Relaxed surfaces of ZrHf2Lu2N3C2 (I4/mmm)

Miller indices refer to the conventional cell with roughly a = 3.3 Å, c = 23.4 Å. A slab's termination, or an adsorbate's site, needn't be the most stable one. Unless it was free, the lattice is the bulk crystal's, which may come from another functional.

A (001) slab (2 C, 2 Hf, 2 Lu, 3 N and 1 Zr atoms), relaxed in RPBE:
10
Lattice="3.3267 0 0 0 3.3267 0 0 0 24.6507" pbc="T T F"
Lu 0 0 7.669
N 1.663 1.663 7.712
C 0 0 10.007
Hf 1.663 1.663 9.996
Zr 0 0 12.325
N 1.663 1.663 12.325
C 0 0 14.644
Hf 1.663 1.663 14.655
N 1.663 1.663 16.938
Lu 0 0 16.981

A (001) slab with CO added as an adsorbate (9 C, 8 Hf, 8 Lu, 12 N, 1 O and 4 Zr atoms), relaxed in RPBE with the first 24 atoms held:
42
Lattice="6.6533 0 0 0 6.6533 0 0 0 24.6507" pbc="T T F"
Lu 0 0 6.419
Lu 3.327 0 6.419
Lu 0 3.327 6.419
Lu 3.327 3.327 6.419
N 1.663 1.663 6.462
N 4.99 1.663 6.462
N 1.663 4.99 6.462
N 4.99 4.99 6.462
Hf 1.663 1.663 8.746
Hf 4.99 1.663 8.746
Hf 1.663 4.99 8.746
Hf 4.99 4.99 8.746
C 0 0 8.757
C 3.327 0 8.757
C 0 3.327 8.757
C 3.327 3.327 8.757
Zr 0 0 11.075
Zr 3.327 0 11.075
N 1.663 1.663 11.075
N 4.99 1.663 11.075
Zr 0 3.327 11.075
Zr 3.327 3.327 11.075
N 1.663 4.99 11.075
N 4.99 4.99 11.075
C 3.334 0.001 13.397
C 6.646 0.001 13.397
Hf 1.664 1.661 13.364
C 3.331 3.334 13.408
C 6.649 3.335 13.407
Hf 1.663 4.987 13.431
Hf 4.99 4.988 13.376
Hf 4.99 1.672 13.462
N 1.663 1.671 15.537
N 1.664 5.02 15.603
N 4.99 1.675 15.689
Lu 3.337 3.372 15.833
Lu 6.644 3.372 15.834
N 4.99 4.979 15.766
Lu 3.345 6.6 15.78
Lu 6.635 6.599 15.778
C 1.669 1.506 16.91
O 1.658 2.653 17.582

A (001) slab with CO added as an adsorbate (9 C, 8 Hf, 8 Lu, 12 N, 1 O and 4 Zr atoms), relaxed in RPBE with the first 24 atoms held:
42
Lattice="6.6533 0 0 0 6.6533 0 0 0 24.6507" pbc="T T F"
Lu 0 0 6.419
Lu 3.327 0 6.419
Lu 0 3.327 6.419
Lu 3.327 3.327 6.419
N 1.663 1.663 6.462
N 4.99 1.663 6.462
N 1.663 4.99 6.462
N 4.99 4.99 6.462
Hf 1.663 1.663 8.746
Hf 4.99 1.663 8.746
Hf 1.663 4.99 8.746
Hf 4.99 4.99 8.746
C 0 0 8.757
C 3.327 0 8.757
C 0 3.327 8.757
C 3.327 3.327 8.757
Zr 0 0 11.075
Zr 3.327 0 11.075
N 1.663 1.663 11.075
N 4.99 1.663 11.075
Zr 0 3.327 11.075
Zr 3.327 3.327 11.075
N 1.663 4.99 11.075
N 4.99 4.99 11.075
C 0 0 13.382
C 3.327 0 13.397
Hf 1.658 1.658 13.414
Hf 4.995 1.658 13.414
C 0 3.327 13.397
C 3.326 3.327 13.387
Hf 1.658 4.995 13.414
Hf 4.995 4.995 13.414
Lu 3.327 0 15.74
N 1.671 1.671 15.679
N 4.982 1.671 15.679
Lu 0 3.327 15.74
Lu 3.327 3.327 15.723
N 1.671 4.982 15.679
N 4.982 4.982 15.679
Lu 0 0 15.788
C 6.634 0 18.364
O 6.616 0 19.515
